Relaxed structures from a DFT study of Ti on Al's site in ScAl7N8 (Cm)

They can include metastable forms and reference structures, such as a clean host or a free molecule. Learned potentials proposed many of the starting structures, and made any amorphous part.

A periodic cell (Al27N32Sc4Ti, charge -3, atomic moments summing to 2.5 μB), relaxed in r2SCAN:
64
Lattice="-5.0116 6.3218 5.4805 5.0116 6.3218 -5.4805 -5.0257 6.3218 -5.484" pbc="T T T"
Al 0.039 11.015 -8.255
N -0.63 9.409 -7.476
Al -2.492 9.499 -7.356
Al -2.397 12.617 -7.296
N -0.606 12.191 -7.038
N -2.918 6.334 -5.487
N 1.963 6.322 -5.47
Al -4.96 9.549 -5.492
N -2.997 9.523 -5.487
N 2.01 9.53 -5.499
Sc -0.06 9.59 -5.533
N -2.995 12.659 -5.464
Al -4.99 15.786 -5.468
N -3.046 15.8 -5.457
Sc -5.024 6.359 -5.283
N -5.682 8.142 -4.657
N -0.55 7.85 -4.56
Al 2.533 7.941 -4.561
Al -2.448 7.902 -4.537
N -5.591 11.03 -4.53
Al -2.449 11.117 -4.523
Al -2.457 14.203 -4.534
N -5.6 14.299 -4.509
N -5.639 17.202 -4.513
N -0.591 11.176 -4.377
N -3.043 4.7 -2.752
Al 0.023 4.756 -2.798
Al 0.006 7.897 -2.777
Al -4.976 11.1 -2.766
Al -4.973 14.218 -2.756
N 1.912 4.748 -2.744
N -2.941 7.932 -2.745
N 1.923 7.907 -2.737
N -3.068 11.076 -2.716
Al 0.026 11.108 -2.656
N -3.069 14.234 -2.712
Ti -5.197 7.742 -2.627
N -0.629 6.314 -2.001
N -5.729 9.69 -1.97
Al -2.536 6.336 -1.874
N -5.543 12.672 -1.852
Al -2.429 3.169 -1.822
N -0.516 3.202 -1.839
Al -7.537 9.5 -1.844
Al -2.445 9.47 -1.829
N -0.51 9.479 -1.811
Al -7.458 12.651 -1.825
Al -2.471 12.652 -1.814
N -0.601 12.653 -1.829
Sc -0.02 6.343 -0.067
Sc -5.048 9.352 -0.11
N -2.986 6.323 0.029
N -2.949 9.481 -0.009
Al -4.99 12.641 -0.005
Al -4.967 6.348 0.075
Al -2.46 7.927 0.936
Al -2.475 11.044 0.937
Al -7.443 11.078 0.92
N -5.575 11.134 0.928
Al -2.455 4.735 0.951
N -5.622 7.783 1.108
N -3.094 4.784 2.756
Al -4.985 7.881 2.821
N -3.076 7.895 2.759

A periodic cell (Al27N32Sc4Ti, charge -2, atomic moments summing to 2 μB), relaxed in r2SCAN:
64
Lattice="-5.0116 6.3218 5.4805 5.0116 6.3218 -5.4805 -5.0257 6.3218 -5.484" pbc="T T T"
Al 0.03 11.041 -8.259
N -0.633 9.458 -7.451
Al -2.505 9.483 -7.343
Al -2.469 12.595 -7.279
N -0.62 12.374 -7.157
N 1.966 6.323 -5.456
Al -4.981 9.529 -5.484
N -3.014 9.499 -5.475
Sc -0.054 9.54 -5.503
N 2.009 9.521 -5.493
N -2.994 12.649 -5.455
Al -4.998 15.802 -5.463
N -3.053 15.794 -5.463
Sc -4.998 6.365 -5.324
Al 2.523 7.947 -4.558
N -5.691 8.116 -4.617
N -0.546 7.822 -4.531
Al -2.443 7.876 -4.544
N -5.601 11.017 -4.523
Al -2.463 11.095 -4.52
Al -2.477 14.208 -4.519
N -5.61 14.316 -4.498
N -5.64 17.241 -4.511
N -0.595 11.182 -4.438
Al 0.021 4.741 -2.786
Al 0.029 7.885 -2.758
Al -4.988 11.096 -2.758
N -3.054 4.709 -2.74
N 1.915 4.737 -2.736
N -2.908 7.912 -2.733
N 1.956 7.874 -2.714
N -3.073 11.061 -2.711
Al 0.017 11.113 -2.695
Al -4.983 14.244 -2.744
N -3.081 14.236 -2.703
Ti -5.016 7.792 -2.638
N -0.601 6.305 -1.976
N -5.745 9.662 -1.978
Al -2.485 6.311 -1.856
Al -7.555 9.513 -1.851
N -0.612 12.652 -1.859
Al -2.439 3.165 -1.819
N -0.526 3.187 -1.836
Al -2.427 9.472 -1.815
N -0.495 9.483 -1.824
Al -7.455 12.646 -1.838
Al -2.483 12.649 -1.812
N -5.54 12.679 -1.847
Sc -5.021 9.366 -0.112
N -3.004 6.319 0.017
Sc -0.024 6.344 -0.03
Al -4.986 6.37 0.044
N -2.929 9.486 -0.002
N -7.914 12.642 -0.022
Al -4.99 12.627 0.003
Al -2.465 4.734 0.945
Al -2.469 7.924 0.935
Al -2.477 11.042 0.937
Al -7.453 11.07 0.923
N -5.582 11.127 0.942
N -5.636 7.796 1.075
N -3.104 4.783 2.742
Al -4.993 7.881 2.795
N -3.079 7.891 2.754

A periodic cell (Al27N32Sc4Ti, atomic moments summing to 0.8 μB), relaxed in r2SCAN:
64
Lattice="-5.0116 6.3218 5.4805 5.0116 6.3218 -5.4805 -5.0257 6.3218 -5.484" pbc="T T T"
Al 0.033 11.005 -8.22
N -0.636 9.463 -7.426
Al -2.515 9.477 -7.332
Al -2.479 12.611 -7.289
Al -2.577 15.837 -7.309
N -0.565 12.524 -7.229
Al 0.025 6.322 -5.463
N 1.975 6.319 -5.47
Al -4.977 9.509 -5.491
N -3.028 9.485 -5.474
Sc -0.022 9.49 -5.489
N 2.051 9.494 -5.487
N -2.974 12.641 -5.47
N -3.058 15.809 -5.454
Al -5.001 15.811 -5.449
Al 2.531 7.919 -4.562
N -5.624 8.024 -4.582
N -0.564 7.813 -4.498
Al -2.453 7.885 -4.545
N -5.605 10.974 -4.497
Al -2.478 11.076 -4.531
N -0.6 11.146 -4.472
Al -2.474 14.212 -4.543
N -5.608 14.324 -4.492
N -5.604 17.307 -4.492
N -3.074 4.726 -2.727
N 1.936 4.745 -2.731
Al 0.033 4.76 -2.749
Ti -5.094 7.887 -2.665
N -2.998 7.903 -2.733
Al 0.041 7.883 -2.736
N 1.975 7.884 -2.721
N -3.084 11.046 -2.717
Al -4.989 11.082 -2.739
Al 0.018 11.088 -2.726
Al -4.98 14.242 -2.741
N -3.074 14.24 -2.729
N -0.602 6.318 -1.941
N -5.728 9.592 -1.909
N -0.633 12.652 -1.942
Al -2.436 3.161 -1.826
N -0.523 3.174 -1.845
Al -2.485 6.314 -1.843
Al -2.427 9.473 -1.826
N -0.502 9.484 -1.82
Al -2.511 12.646 -1.841
Al -7.456 12.652 -1.836
N -5.541 12.666 -1.832
N -3.02 6.322 0.017
Sc -0.017 6.33 0.003
Sc -5.002 9.493 -0.014
N -2.927 9.487 -0.001
N -7.955 12.647 -0.012
Al -4.971 6.304 0.072
Al -2.463 4.726 0.946
Al -2.46 7.921 0.946
Al -7.478 11.08 0.937
Al -2.459 11.056 0.941
N -5.602 7.815 0.978
N -5.598 11.16 0.98
N -3.094 4.776 2.749
Al -4.989 7.891 2.741
N -3.081 7.891 2.752
Sc -5.003 6.33 5.466

A periodic cell (Al27N32Sc4Ti, atomic moments summing to 0.8 μB), relaxed in r2SCAN:
64
Lattice="-5.0116 6.3218 5.4805 5.0116 6.3218 -5.4805 -5.0257 6.3218 -5.484" pbc="T T T"
Al 0.014 11.048 -8.195
N -0.646 9.48 -7.42
Al -2.525 9.478 -7.322
Al -2.451 12.642 -7.302
N -0.541 12.642 -7.301
Al -2.524 15.806 -7.321
N 2.094 6.326 -5.479
Al -4.987 9.47 -5.459
N -3.038 9.474 -5.465
Sc -0.026 9.45 -5.47
N 2.057 9.473 -5.476
Sc -5.026 12.641 -5.462
N -2.953 12.643 -5.478
Al -4.99 15.814 -5.46
N -3.043 15.809 -5.466
Al -2.489 7.879 -4.518
Al 2.576 7.94 -4.515
N -5.588 7.992 -4.481
N -5.617 10.95 -4.517
Al -2.465 11.068 -4.549
N -0.587 11.15 -4.504
Al -2.464 14.218 -4.549
N -5.618 14.333 -4.517
N -5.591 17.293 -4.481
N -0.628 7.825 -4.421
Al -4.991 11.008 -2.773
Al -4.993 14.273 -2.775
N -3.098 4.727 -2.7
Al 0.016 4.758 -2.699
N 1.931 4.755 -2.719
Al -4.993 7.913 -2.715
N -3.092 7.912 -2.705
Al 0.02 7.881 -2.699
N 1.934 7.886 -2.718
N -3.079 11.046 -2.734
Al 0.03 11.071 -2.748
N -3.082 14.238 -2.733
N -5.582 12.641 -1.96
N -0.607 12.643 -1.962
N -0.629 6.32 -1.901
N -5.658 9.479 -1.942
Al -7.5 12.642 -1.852
Al -2.472 12.642 -1.891
N -0.527 3.145 -1.811
Al -2.443 3.16 -1.818
Al -2.514 6.32 -1.826
Al -2.44 9.48 -1.82
N -0.525 9.495 -1.814
Ti -4.909 12.625 -0.1
Al -4.988 6.323 0.026
N -3.037 6.32 0.024
Sc -5.032 9.526 0.007
N -2.948 9.489 0.003
N -7.971 12.642 -0.014
Sc -0.016 12.642 -0.007
Al -2.474 4.722 0.937
Al -2.474 7.919 0.936
N -5.598 7.819 0.975
Al -2.44 11.026 0.961
Al -7.514 11.082 0.966
N -5.66 11.132 1.067
N -3.081 4.745 2.748
Al -4.982 7.893 2.731
N -3.081 7.895 2.748

A periodic cell (Al27N32Sc4Ti, charge -1, atomic moments summing to 1.5 μB), relaxed in r2SCAN:
64
Lattice="-5.0116 6.3218 5.4805 5.0116 6.3218 -5.4805 -5.0257 6.3218 -5.484" pbc="T T T"
Al 0.019 11.033 -8.204
N -0.629 9.467 -7.425
Al -2.506 9.458 -7.332
Al -2.438 12.626 -7.314
N -0.528 12.622 -7.306
Al -2.512 15.781 -7.342
Sc 0.001 9.436 -5.478
N -3.028 9.459 -5.477
N 2.079 9.454 -5.477
N -2.937 12.628 -5.489
Al -4.985 15.805 -5.481
N -3.041 15.786 -5.488
Al -4.973 9.447 -5.443
Sc -5.011 12.628 -5.441
Al -2.45 11.053 -4.557
Al -2.434 14.207 -4.562
Al -2.462 7.866 -4.534
Al 2.577 7.886 -4.547
N -5.569 7.957 -4.494
N -5.592 10.927 -4.503
N -0.572 11.139 -4.522
N -5.603 14.335 -4.537
N -5.573 17.281 -4.491
N -0.617 7.84 -4.436
N -3.053 11.027 -2.753
Al 0.039 11.059 -2.765
N -3.057 14.233 -2.751
Al -4.969 14.272 -2.797
N -3.099 4.708 -2.69
N 1.955 4.734 -2.724
Al -4.979 7.884 -2.732
N -3.075 7.887 -2.718
Al 0.037 7.865 -2.723
N 1.945 7.86 -2.734
Al -4.977 11.008 -2.724
Al 0.045 4.724 -2.649
N -5.662 9.429 -1.988
N -0.591 12.63 -1.982
N -5.581 12.678 -2.048
N -0.607 6.313 -1.884
Al -7.465 12.628 -1.884
Al -2.472 12.625 -1.872
Al -2.425 3.139 -1.818
N -0.513 3.115 -1.782
Al -2.493 6.301 -1.83
Al -2.426 9.467 -1.832
N -0.51 9.483 -1.831
Ti -5.053 12.457 -0.094
Al -4.972 6.32 0.019
N -3.018 6.301 0.02
N -2.913 9.466 -0.012
Sc -5.007 9.569 -0.046
N -7.92 12.609 -0.028
N -2.881 12.632 -0.018
Sc 0.005 12.623 -0.03
Al -2.445 4.7 0.935
Al -2.459 7.91 0.925
Al -2.443 11.036 0.919
N -5.575 7.816 0.955
Al -7.51 11.034 0.974
N -5.687 11.034 1.183
N -3.074 4.726 2.736
Al -4.978 7.886 2.712
N -3.077 7.885 2.734

A periodic cell (Al27N32Sc4Ti, charge -1, atomic moments summing to 1.4 μB), relaxed in r2SCAN:
64
Lattice="-5.0116 6.3218 5.4805 5.0116 6.3218 -5.4805 -5.0257 6.3218 -5.484" pbc="T T T"
Al -0.002 11.047 -8.207
N -0.665 9.481 -7.436
Al -2.54 9.481 -7.337
Al -2.468 12.647 -7.323
N -0.555 12.649 -7.311
Al -2.539 15.814 -7.338
Ti -0.167 6.331 -5.478
N 2.18 6.324 -5.474
Al -5.015 9.481 -5.47
N -3.078 9.499 -5.487
Sc 0.005 9.463 -5.501
N 2.079 9.481 -5.485
N -2.971 12.648 -5.498
Al -5.011 15.815 -5.468
N -3.074 15.796 -5.488
Al 2.557 7.904 -4.553
Al -2.478 11.078 -4.56
Al -2.478 14.216 -4.56
Al -2.542 7.928 -4.525
N -5.582 8.002 -4.488
N -5.622 10.957 -4.528
N -0.602 11.158 -4.527
N -5.621 14.339 -4.526
N -5.58 17.294 -4.488
N -0.695 7.95 -4.4
Al -5.002 11.047 -2.766
Al 0.002 11.076 -2.768
Al -5 14.249 -2.763
N -3.085 14.244 -2.751
N -3.114 4.729 -2.705
Al 0.016 4.747 -2.717
N 1.926 4.757 -2.732
Al -5.013 7.927 -2.727
N -3.115 7.924 -2.702
Al 0.017 7.904 -2.715
N 1.925 7.895 -2.734
N -3.086 11.052 -2.75
N -5.641 12.648 -2.056
N -5.676 9.493 -1.956
N -0.619 12.648 -1.985
N -0.64 6.325 -1.93
Al -7.508 12.647 -1.893
N -0.541 3.146 -1.817
Al -2.451 3.155 -1.828
Al -2.524 6.326 -1.842
Al -2.449 9.498 -1.829
N -0.54 9.507 -1.814
Al -2.517 12.647 -1.842
Al -4.999 6.326 0.014
N -3.046 6.326 0.012
Sc -0.017 6.327 0.01
Sc -5.007 9.507 -0.021
N -2.933 9.494 -0.005
N -7.939 12.649 -0.02
Sc -0.049 12.648 -0.027
Al -2.471 4.725 0.93
Al -2.47 7.928 0.93
Al -2.453 11.069 0.931
N -5.613 7.815 0.954
Al -7.55 11.048 0.954
N -5.701 11.026 1.075
N -3.114 4.743 2.727
Al -5.008 7.897 2.713
N -3.112 7.908 2.727

A periodic cell (Al27N32Sc4Ti, charge -2, atomic moments summing to 2.1 μB), relaxed in r2SCAN:
64
Lattice="-5.0116 6.3218 5.4805 5.0116 6.3218 -5.4805 -5.0257 6.3218 -5.484" pbc="T T T"
Al 0.02 11.041 -8.185
N -0.635 9.477 -7.415
Al -2.508 9.473 -7.327
Al -2.436 12.64 -7.309
N -0.528 12.637 -7.296
N 2.369 6.359 -5.477
Sc 0.011 9.414 -5.469
N -3.019 9.474 -5.474
N 2.096 9.473 -5.459
N -2.921 12.641 -5.48
Al -4.993 15.814 -5.469
N -3.061 15.791 -5.476
Al -4.956 9.474 -5.423
Sc -4.993 12.63 -5.417
Al -2.428 11.06 -4.558
Al -2.423 14.228 -4.553
Al -2.476 7.862 -4.527
Al 2.624 7.93 -4.514
N -5.529 8.009 -4.453
N -5.577 10.944 -4.47
N -0.553 11.141 -4.531
N -5.597 14.337 -4.53
N -5.566 17.268 -4.46
N -0.635 7.845 -4.42
N -3.03 11.031 -2.765
Al 0.046 11.068 -2.768
Al -4.984 14.27 -2.781
N -3.107 4.722 -2.659
Al 0.026 4.735 -2.662
N 1.945 4.75 -2.716
Al -4.967 7.912 -2.699
N -3.069 7.895 -2.694
Al 0.029 7.871 -2.719
N 1.942 7.877 -2.72
Al -4.964 11.049 -2.662
N -3.062 14.243 -2.739
N -5.633 12.703 -2.055
N -5.667 9.448 -1.957
N -0.58 12.641 -2.018
N -0.6 6.32 -1.861
Al -2.469 12.628 -1.867
Al -7.491 12.653 -1.852
Al -2.423 3.15 -1.803
N -0.511 3.127 -1.762
Al -2.486 6.312 -1.809
Al -7.522 9.476 -1.839
Al -2.415 9.48 -1.826
N -0.502 9.494 -1.826
Ti -4.891 12.459 -0.083
Al -4.968 6.337 0.028
N -3.013 6.305 0.039
N -2.872 9.461 -0.007
Sc -4.969 9.635 -0.022
N -8.003 12.631 -0.013
Sc -0.112 12.64 -0.023
Al -2.45 7.915 0.938
Al -2.447 11.049 0.923
Al -2.43 4.712 0.961
N -5.568 7.838 0.952
Al -7.559 11.064 0.977
N -5.76 11.039 1.203
Al -4.977 7.904 2.711
N -3.086 7.911 2.737
N -3.074 4.737 2.751

A periodic cell (Al27N32Sc4Ti, charge -2, atomic moments summing to 2.1 μB), relaxed in r2SCAN:
64
Lattice="-5.0116 6.3218 5.4805 5.0116 6.3218 -5.4805 -5.0257 6.3218 -5.484" pbc="T T T"
Al 0.015 11.029 -8.2
N -0.634 9.462 -7.429
Al -2.509 9.456 -7.335
Al -2.44 12.626 -7.315
N -0.531 12.622 -7.306
Al -2.512 15.784 -7.337
N 2.285 6.332 -5.487
Sc 0.009 9.417 -5.482
N -3.023 9.46 -5.479
N 2.09 9.453 -5.47
N -2.932 12.63 -5.488
Al -4.991 15.808 -5.487
N -3.056 15.78 -5.489
Al -4.963 9.452 -5.433
Sc -5.006 12.622 -5.422
Al -2.439 11.051 -4.564
Al -2.428 14.212 -4.563
N -5.607 14.341 -4.555
Al -2.472 7.857 -4.536
Al 2.607 7.893 -4.535
N -5.539 7.975 -4.477
N -5.586 10.921 -4.492
N -0.563 11.133 -4.54
N -5.567 17.266 -4.479
N -0.631 7.849 -4.428
N -3.042 11.022 -2.768
Al 0.037 11.057 -2.779
N -3.059 14.236 -2.753
Al -4.978 14.265 -2.811
N -3.11 4.707 -2.672
N 1.953 4.735 -2.721
Al -4.971 7.887 -2.723
N -3.071 7.883 -2.709
Al 0.033 7.861 -2.725
N 1.942 7.861 -2.731
Al -4.974 11.03 -2.687
Al 0.041 4.714 -2.645
N -5.625 12.694 -2.129
N -5.67 9.422 -1.992
N -0.591 12.628 -2.019
N -0.602 6.309 -1.871
Al -7.471 12.634 -1.883
Al -2.486 12.622 -1.864
Al -2.421 3.136 -1.813
N -0.512 3.104 -1.763
Al -2.487 6.298 -1.825
Al -2.425 9.472 -1.834
N -0.511 9.486 -1.836
Sc -4.994 9.615 -0.05
Ti -5.047 12.438 -0.091
Al -4.97 6.323 0.018
N -3.016 6.298 0.025
N -2.897 9.467 -0.015
N -7.954 12.61 -0.028
Sc -0.068 12.623 -0.04
Al -2.435 4.697 0.944
N -5.574 7.822 0.938
Al -2.458 7.914 0.926
Al -2.45 11.049 0.916
Al -7.533 11.036 0.974
N -5.734 10.982 1.227
N -3.081 4.721 2.734
Al -4.984 7.889 2.698
N -3.092 7.897 2.726

A periodic cell (Al55N64Sc8Ti, charge +1), relaxed in r2SCAN:
128
Lattice="-10.0372 -6.3218 -0.0035 10.0372 -6.3218 0.0035 0.0141 -6.3218 10.9645" pbc="T T T"
N -2.954 -9.484 -0.001
Al 0.033 -9.481 0.023
N 1.99 -9.479 0.017
Ti -5.042 -6.322 0.015
N -3.053 -6.322 0.017
N 2.071 -6.322 0
Al 5.061 -6.322 0.027
N 7.013 -6.322 0.019
N -2.954 -3.16 0
Al 0.033 -3.163 0.023
N 1.99 -3.164 0.017
Al -2.455 -11.054 0.946
Al 2.555 -7.882 0.95
Al 7.582 -7.911 0.95
Al 2.515 -11.059 0.956
N -0.568 -10.975 0.983
N -0.581 -7.994 0.987
Al -7.523 -7.906 0.952
Al -2.453 -7.94 0.959
N -5.614 -7.826 1.015
N 4.44 -7.805 0.99
N -5.614 -4.817 1.015
Al 2.556 -4.761 0.95
N 4.441 -4.839 0.99
Al -2.453 -4.705 0.959
N -0.581 -4.65 0.987
N -0.568 -1.668 0.983
Al -4.978 -11.085 2.747
Al -10.006 -7.919 2.748
N -3.07 -11.079 2.754
Al 0.031 -11.046 2.752
N 1.944 -11.049 2.759
N -8.094 -7.917 2.756
Al -4.973 -7.893 2.791
N -3.077 -7.89 2.757
Al 0.037 -7.919 2.75
N 1.943 -7.916 2.756
Al 5.059 -7.88 2.751
N 6.967 -7.887 2.758
Al -4.973 -4.75 2.79
N -3.077 -4.755 2.756
Al 0.036 -4.724 2.75
N 1.943 -4.728 2.756
N -0.621 -9.482 3.542
N -5.642 -6.322 3.541
N 4.398 -6.322 3.544
N -0.621 -3.161 3.542
Al 2.508 -12.644 3.647
Al -2.501 -9.489 3.644
Al 7.536 -9.478 3.647
Al 2.513 -6.322 3.642
Al -2.43 -12.644 3.659
N -0.513 -12.644 3.664
Al -7.454 -9.488 3.657
N -5.534 -9.487 3.663
Al 2.584 -9.478 3.661
N 4.503 -9.478 3.666
Al -2.428 -6.322 3.661
N -0.516 -6.322 3.662
N -2.946 -12.644 5.481
Al 0.044 -12.644 5.514
N 1.999 -12.644 5.499
Sc 5.018 -12.644 5.49
N -7.964 -9.48 5.476
Al -4.973 -9.48 5.509
N -3.022 -9.483 5.496
Sc 0.002 -9.483 5.48
N 2.073 -9.485 5.479
Al 5.064 -9.486 5.512
N 7.015 -9.483 5.499
N -2.949 -6.322 5.478
Al 0.043 -6.322 5.511
N 1.996 -6.322 5.497
Sc 5.02 -6.322 5.479
Sc 0.002 -3.161 5.479
Al -2.453 -14.21 6.419
Al 2.559 -14.239 6.429
Al -2.453 -11.078 6.42
Al 7.58 -11.079 6.428
Al -7.48 -11.046 6.416
Al 2.559 -11.048 6.429
Al -2.458 -7.887 6.424
Al 2.557 -7.92 6.42
N -0.573 -14.13 6.472
N -0.573 -11.157 6.472
N -5.596 -10.964 6.459
N 4.444 -10.968 6.476
N -5.593 -7.997 6.472
N 4.441 -8.002 6.462
N -0.575 -7.808 6.47
N -0.575 -4.835 6.469
N -3.072 -14.24 8.235
Al 0.043 -14.206 8.229
N 1.95 -14.209 8.241
Al -10 -11.078 8.223
N -8.089 -11.073 8.231
Al 0.043 -11.082 8.229
N 1.95 -11.08 8.241
Al 5.064 -11.05 8.231
Al -4.972 -11.016 8.199
N -3.072 -11.049 8.236
N 6.972 -11.049 8.242
Al 5.065 -7.95 8.201
Al -4.973 -7.916 8.228
N -3.065 -7.918 8.238
Al 0.037 -7.888 8.226
N 1.948 -7.894 8.235
N -0.62 -12.644 9.032
N -5.633 -9.481 9.032
N 4.404 -9.485 9.035
N -0.607 -6.322 9.032
Al -2.423 -15.807 9.136
N -0.509 -15.803 9.144
Al 2.515 -15.801 9.121
Al -7.477 -12.644 9.105
N -5.549 -12.644 9.083
Al -2.492 -12.645 9.093
Al 2.595 -12.644 9.14
N 4.512 -12.644 9.148
Al 7.542 -12.644 9.126
Al -2.423 -9.481 9.137
N -0.51 -9.485 9.144
Al 2.515 -9.488 9.121
Sc 5.032 -15.778 10.961
Sc -10.009 -12.643 10.952
N -7.905 -12.644 10.956
Sc 0.017 -12.644 10.962
Sc 5.032 -9.509 10.961

A periodic cell (Al55N64Sc8Ti, charge -1, atomic moments summing to 1.5 μB), relaxed in r2SCAN:
128
Lattice="-10.0372 -6.3218 -0.0035 10.0372 -6.3218 0.0035 0.0141 -6.3218 10.9645" pbc="T T T"
Al 0.033 -9.489 0.025
N 1.979 -9.486 0.01
Sc 5.013 -9.49 0.015
N -2.878 -6.316 0
N 2.039 -6.319 0.002
Al 5.046 -6.302 0.031
N 7.002 -6.325 0.017
N -2.944 -3.154 0
Al 0.029 -3.159 0.024
N 1.965 -3.165 0.007
Al -2.457 -11.056 0.936
Al -2.451 -7.923 0.926
Al 2.546 -7.885 0.938
Al 7.578 -7.911 0.942
Al 2.563 -4.75 0.935
Al -2.456 -4.725 0.94
Al 2.568 -11.065 0.958
N -0.564 -10.99 0.983
N -0.559 -8.013 1.001
Al -7.505 -7.925 0.977
N 4.431 -7.795 0.985
N 4.44 -4.815 0.978
N -0.567 -4.63 1
N -0.571 -1.658 0.984
N -5.624 -4.768 1.052
N -5.686 -7.926 1.177
Al -4.99 -11.069 2.732
N -3.073 -11.076 2.749
Al 0.034 -11.05 2.748
Al 5.047 -7.883 2.744
Al 0.046 -4.717 2.748
N 1.935 -11.057 2.768
Al -10.02 -7.918 2.753
N -8.127 -7.914 2.783
Al -4.973 -7.898 2.827
N -3.064 -7.887 2.759
Al 0.047 -7.925 2.75
N 1.953 -7.918 2.76
N 6.96 -7.888 2.754
Al -4.979 -4.754 2.765
N -3.069 -4.761 2.757
N 1.954 -4.721 2.758
N -0.618 -9.487 3.544
N 4.405 -6.317 3.547
N -0.63 -3.162 3.546
Al -2.5 -9.484 3.634
Al 7.527 -9.486 3.638
N -5.636 -6.311 3.586
Al 2.523 -6.319 3.638
Al -2.442 -12.641 3.653
N -0.528 -12.64 3.665
Al 2.516 -12.647 3.653
Al -7.448 -9.478 3.661
N -5.533 -9.497 3.703
Al 2.593 -9.487 3.656
N 4.508 -9.474 3.68
Al -2.425 -6.322 3.655
N -0.505 -6.321 3.662
N -2.947 -12.642 5.477
Al 0.043 -12.645 5.507
N 1.992 -12.644 5.507
Sc 5.037 -12.642 5.504
N -7.97 -9.48 5.481
Al -4.966 -9.475 5.514
N -3.012 -9.476 5.493
Sc 0.007 -9.48 5.477
N 2.076 -9.486 5.478
Al 5.065 -9.489 5.513
N 7.02 -9.489 5.496
N -2.931 -6.324 5.481
Al 0.051 -6.322 5.51
N 2.005 -6.323 5.498
Sc 5.013 -6.321 5.49
Sc 0 -3.162 5.477
Al -2.458 -14.212 6.418
Al 2.561 -14.241 6.431
Al -2.453 -11.075 6.419
Al 7.582 -11.079 6.431
Al -7.474 -11.041 6.421
Al 2.563 -11.048 6.429
N -5.596 -10.946 6.438
Al -2.452 -7.887 6.43
Al 2.575 -7.925 6.426
N -0.574 -14.132 6.461
N -0.572 -11.155 6.458
N 4.444 -10.975 6.47
N -5.592 -7.994 6.477
N 4.453 -8.013 6.459
N -0.572 -7.807 6.468
N -0.574 -4.838 6.468
N -3.057 -14.244 8.221
Al 0.049 -14.21 8.219
N 1.954 -14.212 8.238
Al -10 -11.079 8.223
N -8.102 -11.07 8.225
Al 0.045 -11.081 8.219
N 1.945 -11.08 8.233
Al 5.056 -11.057 8.233
N 6.971 -11.052 8.24
Al -4.97 -11.007 8.181
N -3.059 -11.044 8.225
Al -4.98 -7.919 8.238
N -3.067 -7.915 8.24
Al 0.036 -7.886 8.228
N 1.934 -7.897 8.226
Al 5.059 -7.937 8.24
N -5.573 -12.601 8.926
N -0.593 -12.645 8.997
N -5.636 -9.479 9.027
N 4.378 -9.513 8.989
N -0.611 -6.321 9.035
Al -2.424 -15.801 9.14
N -0.507 -15.804 9.136
Al 2.519 -15.808 9.124
Al -7.446 -12.647 9.086
Al -2.475 -12.65 9.107
Al 2.577 -12.643 9.148
N 4.498 -12.65 9.146
Al 7.539 -12.642 9.133
Al -2.428 -9.486 9.141
N -0.514 -9.485 9.137
Al 2.515 -9.485 9.12
Sc -4.998 -15.72 10.927
Ti -5.061 -12.801 10.895
N -7.877 -12.657 10.948
N -2.902 -15.822 10.961
Sc -9.972 -12.646 10.952
Sc -0.043 -12.642 10.959
